Relaxed point defects in CoCN2 (P63/mmc)

Each is one defect in a periodic cell, named by the atoms that it adds and removes. Nearby atoms may have rearranged, and its site needn't be the most stable one. Unless it was free, the lattice is the bulk crystal's, which may come from another functional.

One interstitial O atom (C18Co18N36O), relaxed in r2SCAN with the lattice free:
73
Lattice="-9.4609 0.0047 0.0089 -4.7348 8.406 0.0015 -18.9188 11.2182 -9.2862" pbc="T T T"
Co -18.92 11.152 -9.199
Co -29.923 14.08 -9.242
Co -26.835 14.079 -9.243
N -20.686 10.096 -8.18
N -17.143 10.09 -8.172
N -23.645 10.309 -8.199
N -25.279 13.103 -8.201
N -22.017 13.101 -8.212
N -18.919 13.698 -8.158
N -23.649 15.817 -8.207
N -20.514 15.945 -8.187
N -26.782 15.951 -8.169
O -18.912 11.705 -7.25
C -18.918 12.968 -7.052
C -20.654 10.131 -6.96
C -17.177 10.125 -6.954
C -23.645 10.305 -6.972
C -25.253 13.089 -6.971
C -22.041 13.091 -6.98
C -23.646 15.837 -6.981
C -20.489 15.925 -6.961
C -26.81 15.932 -6.945
N -18.912 7.455 -5.756
N -14.185 10.288 -5.756
N -22.055 13.073 -5.76
N -15.779 13.063 -5.758
N -18.923 13.35 -5.775
N -15.731 7.506 -5.738
N -12.644 7.509 -5.728
N -20.584 10.195 -5.732
N -17.253 10.192 -5.724
Co -18.921 11.314 -4.953
Co -23.65 14.01 -4.672
Co -20.361 14.029 -4.652
Co -17.34 8.398 -4.634
Co -11.061 8.399 -4.624
Co -14.186 8.455 -4.605
Co -22.064 11.215 -4.642
Co -15.779 11.211 -4.646
Co -17.492 14.022 -4.646
N -17.304 6.501 -3.605
N -11.075 6.486 -3.602
N -18.928 9.279 -3.552
N -20.474 12.177 -3.586
N -17.376 12.177 -3.59
N -14.192 12.156 -3.579
N -14.191 6.622 -3.455
N -15.765 9.362 -3.48
N -12.619 9.357 -3.476
C -12.634 3.72 -2.367
C -6.289 3.717 -2.372
C -9.459 3.781 -2.353
C -11.067 6.511 -2.373
C -7.861 6.514 -2.382
C -15.743 9.334 -2.253
C -9.468 9.314 -2.341
C -14.193 6.566 -2.232
C -12.647 9.329 -2.249
N -7.88 6.535 -1.16
N -12.601 3.694 -1.139
N -6.323 3.692 -1.143
N -9.458 3.824 -1.13
N -11.053 6.54 -1.148
N -9.468 9.351 -1.108
N -14.194 6.512 -1.008
N -15.723 9.31 -1.025
N -12.67 9.308 -1.021
Co -4.73 2.766 -0.026
Co -12.589 5.555 -0.009
Co -6.334 5.551 -0.013
Co -9.463 5.656 0.002
Co -11.043 8.4 0
Co -7.883 8.403 -0.004
